Relaxed structures from a DFT study of the reaction SiHCl2* → SiCl2* + H* (decomposition of an adsorbed fragment; the group's H moves to a surface Si atom that is three or more bonds from its site, and its Si atom bonds to a surface Ge atom that is two bonds from its site) at the two atoms of one dimer (Si-SiHCl2 and Si-H) on otherwise clean Si0.5Ge0.5(001)-2×1, strained to the lattice of Si (−2.0%)

They can include metastable forms and reference structures, such as a clean host or a free molecule. Learned potentials proposed many of the starting structures, and made any amorphous part.

A slab (Cl2Ge55H34Si58), relaxed in r2SCAN+rVV10 with the first 64 atoms held:
149
Lattice="15.3748 0 0 0 15.3748 0 0 0 25" pbc="T T F"
H 1.922 0.803 6.033
H 5.766 0.766 6
H 9.609 0.803 6.033
H 13.453 0.766 6
H 1.922 3.04 6.033
H 9.609 3.04 6.033
H 5.766 3.078 6
H 13.453 3.078 6
H 1.922 4.647 6.033
H 5.766 4.647 6.033
H 9.609 4.61 6
H 13.453 4.61 6
H 1.922 6.884 6.033
H 5.766 6.884 6.033
H 9.609 6.921 6
H 13.453 6.921 6
H 1.922 8.453 6
H 5.766 8.453 6
H 9.609 8.453 6
H 13.453 8.491 6.033
H 13.453 10.728 6.033
H 1.922 10.765 6
H 5.766 10.765 6
H 9.609 10.765 6
H 1.922 12.335 6.033
H 5.766 12.335 6.033
H 9.609 12.297 6
H 13.453 12.335 6.033
H 1.922 14.571 6.033
H 5.766 14.571 6.033
H 9.609 14.609 6
H 13.453 14.571 6.033
Si 1.922 1.922 7.018
Ge 5.766 1.922 7.018
Si 9.609 1.922 7.018
Ge 13.453 1.922 7.018
Si 1.922 5.766 7.018
Si 5.766 5.766 7.018
Ge 9.609 5.766 7.018
Ge 13.453 5.766 7.018
Ge 1.922 9.609 7.018
Ge 5.766 9.609 7.018
Ge 9.609 9.609 7.018
Si 13.453 9.609 7.018
Si 1.922 13.453 7.018
Si 5.766 13.453 7.018
Ge 9.609 13.453 7.018
Si 13.453 13.453 7.018
Si 0 1.922 8.424
Ge 3.844 1.922 8.424
Si 7.687 1.922 8.424
Ge 11.531 1.922 8.424
Ge 0 5.766 8.424
Si 3.844 5.766 8.424
Ge 7.687 5.766 8.424
Ge 11.531 5.766 8.424
Ge 0 9.609 8.424
Si 3.844 9.609 8.424
Si 7.687 9.609 8.424
Si 11.531 9.609 8.424
Ge 0 13.453 8.424
Ge 3.844 13.453 8.424
Si 7.687 13.453 8.424
Si 11.531 13.453 8.424
Si 7.668 0.001 9.792
Si 15.319 0.03 9.815
Ge 7.674 3.815 9.833
Si 11.604 3.843 9.829
Ge 15.328 3.814 9.844
Si 3.89 3.866 9.786
Ge 3.822 7.69 9.818
Ge 7.661 7.715 9.843
Ge 11.544 7.719 9.841
Si 15.344 7.688 9.826
Ge 3.876 11.503 9.833
Si 7.701 11.528 9.772
Si 11.561 11.531 9.778
Si 15.365 11.532 9.815
Ge 3.833 0 9.874
Ge 11.544 15.343 9.864
Ge 1.976 3.812 11.143
Si 1.867 7.72 11.148
Si 1.906 11.511 11.119
Si 9.625 11.527 11.085
Si 1.85 0.034 11.15
Ge 9.666 3.802 11.163
Si 9.599 7.726 11.167
Si 9.555 15.349 11.162
Si 13.467 0.004 11.301
Ge 5.746 3.837 11.31
Si 13.443 3.828 11.313
Ge 5.732 7.701 11.333
Ge 13.476 7.71 11.325
Ge 5.836 11.532 11.288
Ge 13.468 11.541 11.276
Ge 5.79 15.368 11.32
Si 1.924 1.9 12.534
Si 9.597 1.869 12.527
Ge 1.918 5.785 12.529
Ge 9.672 5.789 12.513
Si 1.902 9.633 12.48
Si 9.646 9.646 12.46
Ge 1.907 13.449 12.485
Si 9.591 13.41 12.465
Si 13.439 1.917 12.69
Si 13.476 9.636 12.75
Si 13.496 13.478 12.705
Ge 5.72 1.921 12.817
Ge 13.478 5.739 12.788
Ge 5.739 5.765 12.799
Ge 5.74 9.63 12.809
Ge 5.793 13.436 12.815
Si 0.089 9.527 14.014
Si 7.833 9.633 13.99
Ge 11.449 9.685 14.032
Ge 11.472 13.317 13.989
Ge 0.035 1.847 14.052
Ge 7.789 1.777 14.127
Si 3.691 2.016 14.093
Ge 11.471 2.062 14.066
Ge 7.795 5.824 14.097
Si 0.098 5.888 14.11
Si 3.674 9.727 14.05
Si 3.739 13.291 14.072
Si 0.054 13.547 14.059
Si 7.842 13.534 14.079
Ge 3.751 5.65 14.213
Ge 11.455 5.712 14.159
Si 2.799 7.716 14.82
Si 0.945 11.541 14.785
Si 0.955 3.87 14.852
Si 8.782 11.568 14.85
Ge 2.858 15.326 14.885
Ge 10.55 15.36 14.869
Ge 8.785 3.811 15.006
Si 10.898 7.735 15.285
Si 8.508 7.782 15.253
Si 0.574 7.742 15.516
Si 8.265 15.295 15.614
Si 11.088 3.847 15.664
Ge 3.22 11.509 15.674
Ge 11.061 11.526 15.697
Ge 0.477 15.346 15.69
Ge 3.215 3.761 15.762
H 11.378 7.809 16.696
H 6.044 7.842 17.339
Si 7.526 7.827 17.352
Cl 8.107 6.148 18.386
Cl 8.137 9.514 18.355

A slab (Cl2Ge55H34Si58), relaxed in r2SCAN+rVV10 with the first 64 atoms held:
149
Lattice="15.3748 0 0 0 15.3748 0 0 0 25" pbc="T T F"
H 1.922 0.803 6.033
H 5.766 0.766 6
H 9.609 0.803 6.033
H 13.453 0.766 6
H 1.922 3.04 6.033
H 9.609 3.04 6.033
H 5.766 3.078 6
H 13.453 3.078 6
H 1.922 4.647 6.033
H 5.766 4.647 6.033
H 9.609 4.61 6
H 13.453 4.61 6
H 1.922 6.884 6.033
H 5.766 6.884 6.033
H 9.609 6.921 6
H 13.453 6.921 6
H 1.922 8.453 6
H 5.766 8.453 6
H 9.609 8.453 6
H 13.453 8.491 6.033
H 13.453 10.728 6.033
H 1.922 10.765 6
H 5.766 10.765 6
H 9.609 10.765 6
H 1.922 12.335 6.033
H 5.766 12.335 6.033
H 9.609 12.297 6
H 13.453 12.335 6.033
H 1.922 14.571 6.033
H 5.766 14.571 6.033
H 9.609 14.609 6
H 13.453 14.571 6.033
Si 1.922 1.922 7.018
Ge 5.766 1.922 7.018
Si 9.609 1.922 7.018
Ge 13.453 1.922 7.018
Si 1.922 5.766 7.018
Si 5.766 5.766 7.018
Ge 9.609 5.766 7.018
Ge 13.453 5.766 7.018
Ge 1.922 9.609 7.018
Ge 5.766 9.609 7.018
Ge 9.609 9.609 7.018
Si 13.453 9.609 7.018
Si 1.922 13.453 7.018
Si 5.766 13.453 7.018
Ge 9.609 13.453 7.018
Si 13.453 13.453 7.018
Si 0 1.922 8.424
Ge 3.844 1.922 8.424
Si 7.687 1.922 8.424
Ge 11.531 1.922 8.424
Ge 0 5.766 8.424
Si 3.844 5.766 8.424
Ge 7.687 5.766 8.424
Ge 11.531 5.766 8.424
Ge 0 9.609 8.424
Si 3.844 9.609 8.424
Si 7.687 9.609 8.424
Si 11.531 9.609 8.424
Ge 0 13.453 8.424
Ge 3.844 13.453 8.424
Si 7.687 13.453 8.424
Si 11.531 13.453 8.424
Si 7.667 0 9.792
Si 15.317 0.029 9.815
Ge 7.676 3.816 9.834
Si 11.605 3.844 9.83
Ge 15.33 3.815 9.845
Si 3.892 3.867 9.786
Ge 3.824 7.688 9.817
Ge 7.661 7.714 9.843
Ge 11.546 7.719 9.841
Si 15.344 7.686 9.825
Ge 3.877 11.505 9.833
Si 7.701 11.528 9.771
Si 11.563 11.533 9.778
Si 15.366 11.533 9.816
Ge 11.543 15.342 9.865
Ge 3.833 15.373 9.874
Si 1.848 0.026 11.149
Ge 1.978 3.811 11.144
Si 1.868 7.712 11.145
Si 1.907 11.51 11.119
Si 9.627 11.526 11.083
Ge 9.667 3.8 11.166
Si 9.6 7.722 11.165
Si 9.553 15.345 11.163
Si 13.465 0.007 11.303
Ge 5.748 3.837 11.311
Si 13.444 3.832 11.313
Ge 5.732 7.7 11.332
Ge 13.476 7.713 11.326
Ge 5.837 11.532 11.287
Ge 13.47 11.544 11.276
Ge 5.789 15.368 11.321
Si 1.924 1.894 12.524
Si 9.6 1.865 12.528
Ge 1.918 5.783 12.538
Ge 9.673 5.787 12.516
Si 1.906 9.627 12.468
Si 9.653 9.643 12.453
Ge 1.906 13.445 12.496
Si 9.59 13.406 12.467
Si 13.441 1.922 12.69
Si 13.481 9.641 12.749
Si 13.496 13.482 12.708
Ge 5.721 1.92 12.818
Ge 13.479 5.744 12.792
Ge 5.741 5.765 12.801
Ge 5.743 9.63 12.805
Ge 5.793 13.435 12.817
Ge 0.043 1.869 14.042
Si 0.102 9.551 14.001
Si 7.84 9.637 13.978
Si 3.674 9.715 14.039
Ge 11.453 9.687 14.03
Ge 11.472 13.32 13.989
Ge 7.79 1.778 14.125
Si 3.688 2.003 14.085
Ge 11.474 2.063 14.067
Ge 7.795 5.83 14.104
Si 0.093 5.912 14.123
Si 3.744 13.279 14.081
Si 7.839 13.54 14.084
Si 0.046 13.57 14.074
Ge 3.758 5.638 14.223
Ge 11.455 5.716 14.163
Si 2.802 7.704 14.817
Si 0.955 11.568 14.781
Si 8.78 11.573 14.849
Si 0.955 3.894 14.853
Ge 2.854 15.314 14.884
Ge 10.553 15.362 14.871
Ge 8.784 3.814 15.003
Si 10.899 7.741 15.288
Si 8.51 7.793 15.254
Si 0.576 7.77 15.517
Si 8.269 15.301 15.617
Ge 0.474 0 15.692
Si 11.083 3.848 15.664
Ge 3.226 11.493 15.671
Ge 11.06 11.527 15.695
Ge 3.214 3.746 15.759
H 11.38 7.815 16.698
H 6.038 7.704 17.329
Si 7.509 7.882 17.342
Cl 7.882 9.718 18.194
Cl 8.291 6.391 18.519

A slab (Cl2Ge55H34Si58), relaxed in r2SCAN+rVV10 with the first 64 atoms held:
149
Lattice="15.3748 0 0 0 15.3748 0 0 0 25" pbc="T T F"
H 1.922 0.803 6.033
H 5.766 0.766 6
H 9.609 0.803 6.033
H 13.453 0.766 6
H 1.922 3.04 6.033
H 9.609 3.04 6.033
H 5.766 3.078 6
H 13.453 3.078 6
H 1.922 4.647 6.033
H 5.766 4.647 6.033
H 9.609 4.61 6
H 13.453 4.61 6
H 1.922 6.884 6.033
H 5.766 6.884 6.033
H 9.609 6.921 6
H 13.453 6.921 6
H 1.922 8.453 6
H 5.766 8.453 6
H 9.609 8.453 6
H 13.453 8.491 6.033
H 13.453 10.728 6.033
H 1.922 10.765 6
H 5.766 10.765 6
H 9.609 10.765 6
H 1.922 12.335 6.033
H 5.766 12.335 6.033
H 9.609 12.297 6
H 13.453 12.335 6.033
H 1.922 14.571 6.033
H 5.766 14.571 6.033
H 9.609 14.609 6
H 13.453 14.571 6.033
Si 1.922 1.922 7.018
Ge 5.766 1.922 7.018
Si 9.609 1.922 7.018
Ge 13.453 1.922 7.018
Si 1.922 5.766 7.018
Si 5.766 5.766 7.018
Ge 9.609 5.766 7.018
Ge 13.453 5.766 7.018
Ge 1.922 9.609 7.018
Ge 5.766 9.609 7.018
Ge 9.609 9.609 7.018
Si 13.453 9.609 7.018
Si 1.922 13.453 7.018
Si 5.766 13.453 7.018
Ge 9.609 13.453 7.018
Si 13.453 13.453 7.018
Si 0 1.922 8.424
Ge 3.844 1.922 8.424
Si 7.687 1.922 8.424
Ge 11.531 1.922 8.424
Ge 0 5.766 8.424
Si 3.844 5.766 8.424
Ge 7.687 5.766 8.424
Ge 11.531 5.766 8.424
Ge 0 9.609 8.424
Si 3.844 9.609 8.424
Si 7.687 9.609 8.424
Si 11.531 9.609 8.424
Ge 0 13.453 8.424
Ge 3.844 13.453 8.424
Si 7.687 13.453 8.424
Si 11.531 13.453 8.424
Si 7.667 0 9.792
Si 15.318 0.029 9.814
Ge 7.677 3.815 9.834
Si 11.605 3.844 9.829
Ge 15.331 3.815 9.845
Si 3.893 3.867 9.786
Ge 3.824 7.688 9.817
Ge 7.661 7.714 9.843
Ge 11.546 7.719 9.841
Si 15.344 7.686 9.825
Ge 3.878 11.504 9.833
Si 7.702 11.528 9.771
Si 11.563 11.533 9.778
Si 15.366 11.533 9.816
Ge 11.543 15.342 9.865
Ge 3.834 15.373 9.874
Si 1.848 0.026 11.148
Ge 1.979 3.812 11.144
Si 1.868 7.713 11.144
Si 1.907 11.51 11.118
Si 9.626 11.526 11.083
Ge 9.668 3.799 11.166
Si 9.6 7.723 11.166
Si 9.553 15.347 11.163
Si 13.466 0.008 11.302
Ge 5.748 3.835 11.311
Si 13.444 3.833 11.313
Ge 5.732 7.699 11.333
Ge 13.476 7.713 11.326
Ge 5.837 11.531 11.288
Ge 13.47 11.545 11.276
Ge 5.79 15.366 11.321
Si 1.925 1.894 12.523
Si 9.601 1.866 12.53
Ge 1.92 5.784 12.54
Ge 9.674 5.788 12.515
Si 1.907 9.627 12.467
Si 9.652 9.644 12.456
Ge 1.908 13.445 12.495
Si 9.593 13.407 12.466
Si 13.441 1.923 12.689
Si 13.48 9.642 12.748
Si 13.498 13.484 12.707
Ge 5.722 1.918 12.818
Ge 13.48 5.745 12.792
Ge 5.741 5.763 12.8
Ge 5.746 9.628 12.807
Ge 5.795 13.433 12.817
Ge 0.044 1.873 14.039
Si 0.101 9.552 13.998
Si 7.84 9.635 13.984
Si 3.674 9.705 14.037
Ge 11.454 9.688 14.031
Ge 11.473 13.321 13.988
Ge 7.79 1.776 14.128
Si 3.687 1.995 14.082
Ge 11.476 2.064 14.069
Ge 7.795 5.827 14.102
Si 0.093 5.918 14.124
Si 3.745 13.274 14.081
Si 7.843 13.539 14.082
Si 0.048 13.576 14.073
Ge 3.761 5.633 14.227
Ge 11.456 5.715 14.161
Si 0.956 3.898 14.848
Si 2.801 7.697 14.82
Si 0.95 11.57 14.78
Si 8.782 11.572 14.85
Ge 2.854 15.308 14.884
Ge 10.556 15.363 14.873
Ge 8.783 3.813 15.006
Si 10.901 7.74 15.286
Si 8.511 7.786 15.255
Si 0.575 7.774 15.519
Si 8.271 15.298 15.617
Ge 0.475 0.004 15.691
Si 11.085 3.849 15.664
Ge 3.223 11.486 15.667
Ge 11.062 11.529 15.696
Ge 3.214 3.738 15.757
H 11.381 7.813 16.697
H 6.036 7.934 17.324
Si 7.517 7.886 17.345
Cl 8.159 9.589 18.304
Cl 8.056 6.224 18.428

A slab (Cl2Ge55H34Si58), relaxed in r2SCAN+rVV10 with the first 64 atoms held:
149
Lattice="15.3748 0 0 0 15.3748 0 0 0 25" pbc="T T F"
H 1.922 0.803 6.033
H 5.766 0.766 6
H 9.609 0.803 6.033
H 13.453 0.766 6
H 1.922 3.04 6.033
H 9.609 3.04 6.033
H 5.766 3.078 6
H 13.453 3.078 6
H 1.922 4.647 6.033
H 5.766 4.647 6.033
H 9.609 4.61 6
H 13.453 4.61 6
H 1.922 6.884 6.033
H 5.766 6.884 6.033
H 9.609 6.921 6
H 13.453 6.921 6
H 1.922 8.453 6
H 5.766 8.453 6
H 9.609 8.453 6
H 13.453 8.491 6.033
H 13.453 10.728 6.033
H 1.922 10.765 6
H 5.766 10.765 6
H 9.609 10.765 6
H 1.922 12.335 6.033
H 5.766 12.335 6.033
H 9.609 12.297 6
H 13.453 12.335 6.033
H 1.922 14.571 6.033
H 5.766 14.571 6.033
H 9.609 14.609 6
H 13.453 14.571 6.033
Si 1.922 1.922 7.018
Ge 5.766 1.922 7.018
Si 9.609 1.922 7.018
Ge 13.453 1.922 7.018
Si 1.922 5.766 7.018
Si 5.766 5.766 7.018
Ge 9.609 5.766 7.018
Ge 13.453 5.766 7.018
Ge 1.922 9.609 7.018
Ge 5.766 9.609 7.018
Ge 9.609 9.609 7.018
Si 13.453 9.609 7.018
Si 1.922 13.453 7.018
Si 5.766 13.453 7.018
Ge 9.609 13.453 7.018
Si 13.453 13.453 7.018
Si 0 1.922 8.424
Ge 3.844 1.922 8.424
Si 7.687 1.922 8.424
Ge 11.531 1.922 8.424
Ge 0 5.766 8.424
Si 3.844 5.766 8.424
Ge 7.687 5.766 8.424
Ge 11.531 5.766 8.424
Ge 0 9.609 8.424
Si 3.844 9.609 8.424
Si 7.687 9.609 8.424
Si 11.531 9.609 8.424
Ge 0 13.453 8.424
Ge 3.844 13.453 8.424
Si 7.687 13.453 8.424
Si 11.531 13.453 8.424
Si 7.675 0.001 9.8
Si 15.319 0.029 9.808
Ge 15.33 3.82 9.838
Si 3.89 3.874 9.787
Ge 3.832 7.682 9.817
Ge 7.667 7.711 9.848
Ge 11.564 7.704 9.826
Si 15.357 7.686 9.819
Ge 3.865 11.507 9.82
Si 7.692 11.535 9.769
Si 11.575 11.545 9.764
Si 15.373 11.534 9.808
Ge 7.665 3.808 9.857
Si 11.57 3.838 9.861
Ge 11.531 15.339 9.871
Ge 3.843 15.372 9.88
Si 9.638 11.529 11.048
Si 1.849 0.03 11.141
Ge 1.974 3.821 11.143
Si 1.876 7.718 11.143
Si 9.628 7.68 11.14
Si 1.906 11.511 11.118
Si 9.548 15.312 11.198
Si 13.462 0.008 11.289
Ge 9.63 3.818 11.253
Ge 5.731 3.88 11.33
Si 13.441 3.86 11.297
Ge 5.734 7.685 11.337
Ge 13.491 7.72 11.305
Ge 5.811 11.519 11.266
Ge 13.48 11.542 11.258
Ge 5.805 15.363 11.339
Si 9.707 9.629 12.345
Si 1.917 1.898 12.515
Ge 1.914 5.791 12.541
Si 1.921 9.631 12.47
Si 9.534 13.371 12.511
Ge 1.885 13.451 12.487
Si 9.579 1.787 12.626
Si 13.478 1.946 12.646
Ge 9.585 5.821 12.606
Si 13.489 9.641 12.725
Si 13.495 13.478 12.685
Ge 5.682 1.939 12.8
Ge 13.475 5.768 12.784
Ge 5.75 9.624 12.78
Ge 5.755 13.405 12.817
Ge 5.793 5.792 12.87
Si 7.918 9.644 13.77
Ge 0.047 1.888 14.033
Ge 11.544 2.135 14.03
Si 0.099 9.553 13.981
Si 3.691 9.716 14.04
Ge 11.459 9.744 13.965
Ge 11.473 13.289 13.956
Si 3.667 2.013 14.085
Ge 11.45 5.845 14.145
Si 0.084 5.937 14.124
Si 7.764 13.25 14.136
Si 3.709 13.271 14.079
Si 0.027 13.585 14.061
Ge 7.693 2.098 14.182
Ge 3.759 5.652 14.216
Ge 7.802 5.797 14.287
Ge 10.798 0.023 14.84
Si 0.949 3.919 14.844
Si 2.803 7.715 14.821
Si 0.922 11.576 14.758
Ge 2.846 15.318 14.874
Si 8.431 15.361 14.862
Si 8.459 7.934 15.269
Si 10.848 7.852 15.264
Si 8.529 11.317 15.286
Si 10.792 3.934 15.388
Si 0.572 7.791 15.519
Ge 0.462 0.011 15.679
Ge 3.181 11.492 15.662
Ge 11.013 11.509 15.653
Ge 3.204 3.763 15.754
Ge 8.328 3.887 15.789
H 11.536 3.81 16.676
H 11.394 7.93 16.65
Si 7.81 9.626 16.829
Cl 5.764 9.533 17.15
Cl 8.71 9.643 18.686

A slab (Cl2Ge55H34Si58), relaxed in r2SCAN+rVV10 with the first 64 atoms held:
149
Lattice="15.3748 0 0 0 15.3748 0 0 0 25" pbc="T T F"
H 1.922 0.803 6.033
H 5.766 0.766 6
H 9.609 0.803 6.033
H 13.453 0.766 6
H 1.922 3.04 6.033
H 9.609 3.04 6.033
H 5.766 3.078 6
H 13.453 3.078 6
H 1.922 4.647 6.033
H 5.766 4.647 6.033
H 9.609 4.61 6
H 13.453 4.61 6
H 1.922 6.884 6.033
H 5.766 6.884 6.033
H 9.609 6.921 6
H 13.453 6.921 6
H 1.922 8.453 6
H 5.766 8.453 6
H 9.609 8.453 6
H 13.453 8.491 6.033
H 13.453 10.728 6.033
H 1.922 10.765 6
H 5.766 10.765 6
H 9.609 10.765 6
H 1.922 12.335 6.033
H 5.766 12.335 6.033
H 9.609 12.297 6
H 13.453 12.335 6.033
H 1.922 14.571 6.033
H 5.766 14.571 6.033
H 9.609 14.609 6
H 13.453 14.571 6.033
Si 1.922 1.922 7.018
Ge 5.766 1.922 7.018
Si 9.609 1.922 7.018
Ge 13.453 1.922 7.018
Si 1.922 5.766 7.018
Si 5.766 5.766 7.018
Ge 9.609 5.766 7.018
Ge 13.453 5.766 7.018
Ge 1.922 9.609 7.018
Ge 5.766 9.609 7.018
Ge 9.609 9.609 7.018
Si 13.453 9.609 7.018
Si 1.922 13.453 7.018
Si 5.766 13.453 7.018
Ge 9.609 13.453 7.018
Si 13.453 13.453 7.018
Si 0 1.922 8.424
Ge 3.844 1.922 8.424
Si 7.687 1.922 8.424
Ge 11.531 1.922 8.424
Ge 0 5.766 8.424
Si 3.844 5.766 8.424
Ge 7.687 5.766 8.424
Ge 11.531 5.766 8.424
Ge 0 9.609 8.424
Si 3.844 9.609 8.424
Si 7.687 9.609 8.424
Si 11.531 9.609 8.424
Ge 0 13.453 8.424
Ge 3.844 13.453 8.424
Si 7.687 13.453 8.424
Si 11.531 13.453 8.424
Si 7.671 -0.001 9.806
Si 15.314 0.025 9.809
Ge 7.662 3.819 9.835
Ge 15.324 3.816 9.842
Si 3.892 3.871 9.792
Si 11.585 3.852 9.839
Ge 3.822 7.684 9.808
Ge 7.667 7.709 9.846
Ge 11.559 7.701 9.831
Si 15.356 7.686 9.816
Si 0 11.535 9.815
Ge 3.883 11.509 9.832
Si 7.703 11.532 9.772
Si 11.58 11.543 9.765
Ge 11.521 15.342 9.881
Ge 3.835 15.368 9.878
Si 1.843 0.023 11.143
Ge 1.971 3.813 11.141
Si 1.873 7.719 11.143
Si 1.915 11.511 11.119
Si 9.648 11.561 11.052
Ge 9.637 3.828 11.188
Si 9.62 7.712 11.155
Si 9.535 15.319 11.22
Si 13.434 3.835 11.307
Ge 5.747 3.85 11.33
Ge 5.724 7.711 11.317
Ge 13.492 7.724 11.304
Ge 5.835 11.538 11.29
Ge 13.479 11.549 11.269
Ge 5.791 15.335 11.334
Si 13.459 15.366 11.291
Si 9.725 9.658 12.357
Si 1.918 1.893 12.514
Si 9.598 1.89 12.539
Ge 1.912 5.786 12.532
Si 1.928 9.629 12.471
Ge 1.892 13.447 12.497
Si 9.539 13.374 12.539
Ge 9.616 5.802 12.585
Si 13.463 1.913 12.66
Si 13.496 9.641 12.728
Si 13.466 13.479 12.714
Ge 5.689 1.905 12.799
Ge 5.731 5.797 12.819
Ge 13.502 5.76 12.766
Ge 5.762 9.626 12.788
Ge 5.81 13.413 12.868
Si 7.933 9.663 13.776
Ge 0.044 1.877 14.035
Ge 11.503 1.934 14.027
Si 0.108 9.558 13.979
Si 3.697 9.718 14.043
Ge 11.474 9.723 13.982
Ge 11.457 13.225 14.015
Ge 7.743 1.755 14.113
Si 3.67 1.993 14.08
Ge 11.486 5.826 14.133
Si 0.094 5.936 14.127
Si 3.73 13.272 14.082
Si 0.022 13.587 14.064
Ge 3.74 5.65 14.22
Ge 7.725 5.958 14.23
Si 7.841 13.37 14.196
Si 0.95 3.909 14.839
Si 2.802 7.722 14.824
Si 0.928 11.584 14.759
Ge 2.843 15.304 14.884
Ge 10.535 15.268 14.871
Ge 8.498 3.835 15.086
Si 10.919 3.845 15.308
Si 10.89 7.82 15.271
Si 8.51 7.982 15.301
Si 8.521 11.351 15.28
Si 0.573 7.795 15.521
Si 8.26 15.265 15.576
Ge 0.461 0.007 15.687
Ge 3.207 3.747 15.748
Ge 3.186 11.495 15.662
Ge 11.009 11.453 15.717
H 11.345 3.768 16.732
H 11.434 7.881 16.658
Si 7.8 9.678 16.835
Cl 5.753 9.492 17.121
Cl 8.662 9.669 18.709

A slab (Cl2Ge55H34Si58), relaxed in r2SCAN+rVV10 with the first 64 atoms held:
149
Lattice="15.3748 0 0 0 15.3748 0 0 0 25" pbc="T T F"
H 1.922 0.803 6.033
H 5.766 0.766 6
H 9.609 0.803 6.033
H 13.453 0.766 6
H 1.922 3.04 6.033
H 9.609 3.04 6.033
H 5.766 3.078 6
H 13.453 3.078 6
H 1.922 4.647 6.033
H 5.766 4.647 6.033
H 9.609 4.61 6
H 13.453 4.61 6
H 1.922 6.884 6.033
H 5.766 6.884 6.033
H 9.609 6.922 6
H 13.453 6.922 6
H 1.922 8.453 6
H 5.766 8.453 6
H 9.609 8.453 6
H 13.453 8.491 6.033
H 13.453 10.728 6.033
H 1.922 10.765 6
H 5.766 10.765 6
H 9.609 10.765 6
H 1.922 12.335 6.033
H 5.766 12.335 6.033
H 9.609 12.297 6
H 13.453 12.335 6.033
H 1.922 14.571 6.033
H 5.766 14.571 6.033
H 9.609 14.609 6
H 13.453 14.571 6.033
Si 1.922 1.922 7.018
Ge 5.766 1.922 7.018
Si 9.609 1.922 7.018
Ge 13.453 1.922 7.018
Si 1.922 5.766 7.018
Si 5.766 5.766 7.018
Ge 9.609 5.766 7.018
Ge 13.453 5.766 7.018
Ge 1.922 9.609 7.018
Ge 5.766 9.609 7.018
Ge 9.609 9.609 7.018
Si 13.453 9.609 7.018
Si 1.922 13.453 7.018
Si 5.766 13.453 7.018
Ge 9.609 13.453 7.018
Si 13.453 13.453 7.018
Si 0 1.922 8.424
Ge 3.844 1.922 8.424
Si 7.687 1.922 8.424
Ge 11.531 1.922 8.424
Ge 0 5.766 8.424
Si 3.844 5.766 8.424
Ge 7.687 5.766 8.424
Ge 11.531 5.766 8.424
Ge 0 9.609 8.424
Si 3.844 9.609 8.424
Si 7.687 9.609 8.424
Si 11.531 9.609 8.424
Ge 0 13.453 8.424
Ge 3.844 13.453 8.424
Si 7.687 13.453 8.424
Si 11.531 13.453 8.424
Si 7.667 0.003 9.802
Si 15.313 0.028 9.814
Ge 7.667 3.814 9.828
Si 11.621 3.832 9.807
Ge 15.341 3.812 9.84
Si 3.888 3.86 9.779
Ge 3.823 7.695 9.81
Ge 7.663 7.716 9.842
Ge 11.561 7.735 9.827
Si 15.355 7.691 9.819
Ge 3.882 11.5 9.844
Si 7.699 11.525 9.783
Si 11.539 11.524 9.798
Si 15.358 11.532 9.821
Ge 3.838 0.002 9.882
Ge 11.524 15.349 9.877
Si 1.844 0.024 11.147
Ge 1.982 3.809 11.146
Ge 9.684 3.77 11.114
Si 1.873 7.713 11.143
Si 9.62 7.761 11.139
Si 1.903 11.508 11.12
Si 9.603 11.508 11.132
Si 9.537 0.004 11.203
Ge 5.795 0.001 11.342
Si 13.456 0.001 11.3
Ge 5.732 3.821 11.301
Si 13.451 3.82 11.295
Ge 5.725 7.712 11.322
Ge 13.488 7.728 11.309
Ge 5.844 11.516 11.317
Ge 13.456 11.54 11.287
Ge 9.76 5.786 12.369
Si 1.91 1.89 12.524
Ge 1.948 5.784 12.536
Si 1.897 9.625 12.47
Si 9.589 9.617 12.541
Ge 1.9 13.444 12.495
Si 9.578 13.421 12.48
Si 9.534 1.918 12.576
Si 13.434 1.918 12.681
Ge 13.54 5.745 12.736
Ge 5.733 5.764 12.747
Si 13.485 13.482 12.717
Si 13.465 9.635 12.764
Ge 5.786 13.433 12.829
Ge 5.727 1.929 12.854
Ge 5.757 9.606 12.851
Ge 7.888 5.774 13.807
Ge 0.027 1.855 14.043
Ge 11.451 1.994 14.037
Ge 11.508 5.786 14.042
Si 0.092 9.535 14.006
Si 3.664 9.698 14.039
Ge 11.46 13.314 14.008
Si 3.672 1.993 14.082
Si 0.117 5.908 14.107
Ge 11.432 9.667 14.058
Si 3.733 13.271 14.087
Si 7.836 13.523 14.093
Si 0.042 13.562 14.072
Ge 7.773 1.885 14.237
Ge 3.786 5.629 14.226
Si 7.795 9.537 14.162
Si 0.95 3.88 14.835
Si 2.805 7.685 14.819
Si 0.94 11.554 14.783
Si 8.757 11.538 14.887
Ge 2.844 15.307 14.89
Ge 10.499 15.335 14.9
Si 10.846 3.91 15.311
Si 8.492 7.543 15.287
Si 10.874 7.697 15.273
Ge 8.417 4.024 15.418
Si 0.576 7.754 15.523
Si 8.234 15.31 15.633
Ge 3.211 11.48 15.669
Ge 11.042 11.52 15.701
Ge 0.462 15.362 15.694
Ge 3.201 3.737 15.75
H 11.469 3.873 16.664
H 11.406 7.694 16.666
Si 7.862 5.902 16.922
Cl 5.826 5.983 17.28
Cl 8.817 5.957 18.748
